Relaxed surfaces of ZnTiNb2O8 (C2/c)

Miller indices refer to the conventional cell with roughly a = 9.4 Å, b = 11.3 Å, c = 5.0 Å, beta = 91.0°. A slab's termination, or an adsorbate's site, needn't be the most stable one. Unless it was free, the lattice is the bulk crystal's, which may come from another functional.

A (010) slab (8 Nb, 32 O, 4 Ti and 4 Zn atoms), relaxed in HSE06+D4 with the first 30 atoms held:
48
Lattice="4.983 0 0 -0.0145 9.3422 0 0 0 24.9429" pbc="T T F"
O 4.669 1.199 6.188
O 2.645 3.558 6.188
O 4.815 5.784 6.188
O 2.791 8.143 6.188
Zn 1.246 0 6.702
Ti 1.239 4.671 6.774
Nb 3.703 2.297 7.239
Nb 3.757 7.045 7.239
O 0.317 3.469 7.738
O 2.16 5.873 7.738
O 2.144 1.33 7.8
O 0.333 8.012 7.8
O 4.624 1.34 8.956
O 2.836 8.002 8.956
O 2.849 3.455 9.051
O 4.612 5.888 9.051
Nb 1.222 2.265 9.468
Nb 1.255 7.077 9.468
Zn 3.737 0 10.207
Ti 3.73 4.671 10.165
O 0.335 3.587 10.507
O 2.142 5.756 10.507
O 2.028 1.085 10.633
O 0.449 8.257 10.633
O 2.948 3.586 11.81
O 4.512 5.757 11.81
O 4.641 1.085 11.936
O 2.819 8.258 11.936
Zn 1.239 4.671 12.236
Ti 1.246 0 12.278
Nb 3.757 2.402 12.951
Nb 3.703 6.94 12.951
O 2.132 1.214 13.361
O 0.345 8.128 13.361
O 0.343 3.314 13.465
O 2.134 6.029 13.465
O 2.827 3.323 14.604
O 4.633 6.019 14.604
O 4.661 1.202 14.666
O 2.799 8.14 14.666
Nb 1.277 2.358 15.157
Nb 1.2 6.985 15.157
Ti 3.737 0 15.61
Zn 3.73 4.671 15.672
O 2.341 1.102 16.194
O 0.33 3.448 16.2
O 2.147 5.895 16.2
O 0.136 8.24 16.194
